Relaxed surfaces of Ti3Zn2O8 (Cmce)

Miller indices refer to the conventional cell with roughly a = 6.0 Å, b = 11.7 Å, c = 8.4 Å. A slab's termination, or an adsorbate's site, needn't be the most stable one. Unless it was free, the lattice is the bulk crystal's, which may come from another functional.

A (130) slab (64 O, 24 Ti and 16 Zn atoms), relaxed in r2SCAN:
104
Lattice="8.347 0 0 0 10.7315 0 0 0 29.5747" pbc="T T F"
O 8.11 0.889 7.573
O 1.918 8.961 8.205
Zn 1.155 10.66 8.305
O 5.624 2.769 8.376
O 0.485 6.51 8.436
Ti 7.167 1.852 8.71
O 6.282 5.292 8.984
O 0.125 3.272 9.069
Ti 8.008 5.103 9.219
Ti 1.186 7.934 9.373
O 3.261 4.026 9.48
Zn 1.929 2.685 9.646
O 2.293 0.808 9.665
Ti 5.089 3.988 9.661
O 6.555 0.617 9.88
Zn 6.34 9.502 10.216
O 0.106 9.224 10.33
O 4.299 9.352 10.3
O 2.449 7.262 10.583
O 6.249 7.602 10.726
O 0.074 5.591 10.954
O 4.527 5.635 10.98
Ti 4.349 7.391 10.979
Ti 3.236 10.665 10.977
O 6 3.233 11.108
Zn 2.603 5.04 11.193
O 1.774 3.286 11.567
Zn 6.21 1.321 11.7
O 8.336 1.09 11.904
Ti 7.393 6.746 11.92
O 4.225 1.054 11.995
Ti 0.124 9.905 12.177
O 2.042 9.886 12.218
O 6.494 9.871 12.359
O 0.153 7.975 12.684
O 4.178 7.955 12.731
Ti 0.946 2.386 12.799
Zn 6.194 3.939 12.913
Zn 2.11 7.611 12.904
O 2.418 5.683 13.096
O 6.442 5.841 13.118
O 4.342 3.571 13.637
Ti 5.261 9.189 13.594
O 8.141 3.562 13.684
O 2.267 1.628 13.858
O 6.129 1.536 13.969
Ti 4.155 1.65 14.033
O 0.143 10.466 14.177
O 4.153 10.431 14.342
Ti 3.255 4.859 14.436
Zn 2.113 10.174 14.537
O 2.013 8.182 14.79
O 6.187 8.276 14.785
Zn 6.286 6.284 15.037
Ti 7.428 0.868 15.139
O 8.326 6.027 15.233
O 4.317 5.992 15.397
Ti 8.329 4.077 15.542
O 1.955 4.19 15.606
O 6.44 4.098 15.716
O 0.168 2.155 15.938
O 3.968 2.165 15.891
Ti 1.088 7.269 15.981
O 6.591 0.043 16.479
O 2.268 10.617 16.456
Zn 2.021 1.788 16.661
Zn 6.283 8.848 16.671
Ti 5.119 3.341 16.776
O 0.005 8.503 16.844
O 4.326 8.483 16.891
O 2.32 6.587 17.216
Ti 4.297 6.553 17.397
O 6.216 6.572 17.356
O 0.052 4.673 17.58
O 4.163 4.636 17.671
Ti 3.22 9.713 17.655
Zn 2.037 4.405 17.875
O 5.947 2.441 18.008
Zn 6.776 0.686 18.382
O 1.827 2.493 18.467
O 0.354 0.092 18.595
O 4.247 0.136 18.62
Ti 7.409 5.793 18.598
Ti 0.175 9.067 18.596
O 2.076 8.856 18.848
O 6.622 9.196 18.991
O 4.28 7.234 19.245
O 0.125 7.106 19.274
Zn 2.166 6.956 19.359
O 2.381 5.11 19.694
Ti 0.916 1.738 19.914
Zn 6.102 3.042 19.929
O 6.466 4.919 19.91
O 7.435 1.701 20.095
Ti 5.36 8.524 20.202
Ti 3.834 0.624 20.356
O 4.299 2.454 20.506
O 2.109 0.434 20.591
Ti 2.994 3.874 20.865
O 4.658 9.948 21.138
O 1.451 2.957 21.199
Zn 5.329 5.799 21.27
O 6.092 7.497 21.37
O 3.937 4.838 22.002

A (111) slab (48 O, 18 Ti and 12 Zn atoms), relaxed in r2SCAN with the first 36 atoms held:
78
Lattice="6.6656 0 0 2.653 9.8996 0 0 0 30.5469" pbc="T T F"
O 1.896 0.332 12.42
O 3.222 5.197 12.365
Zn 7.141 7.723 12.379
Ti 5.414 1.066 13.024
O 4.067 2.216 12.961
Ti 3.971 8.601 13.035
O 5.318 7.451 13.098
O 7.489 9.335 13.639
Zn 2.243 1.944 13.68
O 6.162 4.47 13.694
Ti 2.644 5.327 14.104
O 6.697 1.754 14.221
O 8.026 6.703 14.222
O 1.878 3.747 14.64
Zn 5.815 6.292 14.623
O 3.204 8.782 14.694
O 3.991 5.755 15.173
Ti 6.699 3.403 15.273
Ti 8.025 8.352 15.273
O 2.74 1.051 15.374
Zn 0.916 0.513 15.924
O 4.854 3.059 15.907
O 6.18 7.923 15.853
O 5.371 0.102 16.325
O 6.7 5.052 16.326
Ti 4.087 1.478 16.443
O 7.235 2.335 16.853
Zn 4.488 4.861 16.867
O 8.561 7.37 16.908
O 4.067 9.253 17.448
Ti 7.983 5.739 17.523
Ti 5.414 8.104 17.512
O 2.665 4.59 17.586
O 4.836 6.473 18.127
O 3.509 1.608 18.181
Zn 8.909 8.982 18.167
O 3.998 3.338 8.185
O 3.802 0.14 8.294
Ti 3.08 1.907 8.532
O 5.41 6.788 8.669
Zn 4.664 5.016 8.949
O 1.277 1.93 8.951
Ti 5.648 8.436 9.191
O 2.939 5.705 9.557
O 4.199 9.324 9.906
Zn 4.802 0.34 10.08
O 3.301 1.7 10.389
Ti 1.323 1.122 10.62
O 6.852 8.47 10.559
O 5.277 4.063 10.737
Ti 2.432 6.278 11.065
O 6.112 0.994 11.279
Zn 3.56 3.382 11.433
O 7.336 5.871 11.458
O 1.329 2.991 11.713
Ti 6.634 4.234 11.889
O 2.681 7.929 11.899
O 6.704 8.776 18.648
Ti 6.763 2.571 18.657
O 5.402 3.814 18.833
O 6.061 0.934 19.089
Zn 3.171 3.423 19.114
O 7.285 5.811 19.267
Ti 4.3 0.527 19.482
O 1.455 2.742 19.809
Ti 5.409 5.683 19.927
O 2.533 8.235 19.988
O 3.43 5.105 20.158
Zn 1.929 6.465 20.466
O 5.185 7.381 20.641
O 3.793 1.1 20.989
Ti 3.736 8.269 21.356
Zn 2.068 1.79 21.598
O 5.454 4.876 21.596
O 1.322 0.017 21.878
Ti 3.651 4.898 22.015
O 2.929 6.665 22.253
O 2.733 3.467 22.361
